Relaxed crystal structures

Ba2SrTe4 (C2/m), relaxed in r2SCAN+rVV10:
{"group": "C2/m", "cell": {"a": 8.443, "b": 5.351, "c": 12.904, "beta": 94.45}, "sites": [["Sr", "2c", 0, 0, 0.5], ["Ba", "4i", 0.2781, 0, 0.2106], ["Te", "4i", 0.9053, 0, 0.0811], ["Te", "4i", 0.6467, 0, 0.3622]]}

BaSr2Te4 (Immm), relaxed in r2SCAN+rVV10:
{"group": "Immm", "cell": {"a": 5.456, "b": 6.591, "c": 15.301}, "sites": [["Ba", "2a", 0, 0, 0], ["Sr", "4i", 0, 0, 0.2932], ["Te", "4j", 0.5, 0, 0.1637], ["Te", "4j", 0.5, 0, 0.4089]]}

Ca2HfTe4 (Cmmm), relaxed in r2SCAN+rVV10:
{"group": "Cmmm", "cell": {"a": 9.033, "b": 12.419, "c": 4.245}, "sites": [["Hf", "2a", 0, 0, 0], ["Ca", "4f", 0.25, 0.25, 0.5], ["Te", "4h", 0.2252, 0, 0.5], ["Te", "4i", 0, 0.2357, 0]]}

Ba2HfTe4 (C2/m), relaxed in r2SCAN+rVV10:
{"group": "C2/m", "cell": {"a": 13.223, "b": 4.47, "c": 9.298, "beta": 106.86}, "sites": [["Hf", "2a", 0, 0, 0], ["Ba", "4i", 0.8099, 0, 0.3018], ["Te", "4i", 0.6273, 0, 0.9463], ["Te", "4i", 0.1099, 0, 0.3161]]}

Mg2ThTe4 (I422), relaxed in r2SCAN+rVV10:
{"group": "I422", "cell": {"a": 7.759, "c": 7.082}, "sites": [["Th", "2a", 0, 0, 0], ["Mg", "4c", 0, 0.5, 0], ["Te", "8j", 0.1949, 0.6949, 0.25]]}

Ca2ThTe4 (C2/m), relaxed in r2SCAN+rVV10:
{"group": "C2/m", "cell": {"a": 14.682, "b": 4.529, "c": 7.787, "beta": 101.59}, "sites": [["Th", "2a", 0, 0, 0], ["Ca", "4i", 0.751, 0, 0.2637], ["Te", "4i", 0.6221, 0, 0.876], ["Te", "4i", 0.1252, 0, 0.3634]]}

Ba2GeTe4 (I-42m), relaxed in r2SCAN+rVV10:
{"group": "I-42m", "cell": {"a": 8.135, "c": 8.084}, "sites": [["Ba", "4c", 0, 0.5, 0], ["Ge", "2a", 0, 0, 0], ["Te", "8i", 0.1784, 0.1784, 0.2021]]}

Ca2ZrTe4 (Cmmm), relaxed in r2SCAN+rVV10:
{"group": "Cmmm", "cell": {"a": 9.02, "b": 12.425, "c": 4.263}, "sites": [["Zr", "2a", 0, 0, 0], ["Ca", "4f", 0.25, 0.25, 0.5], ["Te", "4h", 0.2278, 0, 0.5], ["Te", "4i", 0, 0.2377, 0]]}

Ca2ZrTe4 (Cmmm), relaxed in r2SCAN:
{"group": "Cmmm", "cell": {"a": 9.105, "b": 12.518, "c": 4.285}, "sites": [["Zr", "2a", 0, 0, 0], ["Ca", "4f", 0.25, 0.25, 0.5], ["Te", "4h", 0.2251, 0, 0.5], ["Te", "4i", 0, 0.2361, 0]]}

Sr2PoTe4 (Cmmm), relaxed in r2SCAN+rVV10:
{"group": "Cmmm", "cell": {"a": 9.459, "b": 13.193, "c": 4.541}, "sites": [["Po", "2a", 0, 0, 0], ["Sr", "4f", 0.25, 0.25, 0.5], ["Te", "4h", 0.2286, 0, 0.5], ["Te", "4i", 0, 0.2363, 0]]}

Ba2PoTe4 (C2/m), relaxed in r2SCAN+rVV10:
{"group": "C2/m", "cell": {"a": 12.226, "b": 4.924, "c": 9.652, "beta": 104.66}, "sites": [["Ba", "4i", 0.1802, 0, 0.6918], ["Po", "2a", 0, 0, 0], ["Te", "4i", 0.1166, 0, 0.3246], ["Te", "4i", 0.3477, 0, 0.0387]]}

RaIn2Te4 (I422), relaxed in r2SCAN+rVV10:
{"group": "I422", "cell": {"a": 8.735, "c": 7.136}, "sites": [["Ra", "2a", 0, 0, 0], ["In", "4c", 0, 0.5, 0], ["Te", "8j", 0.1764, 0.6764, 0.25]]}
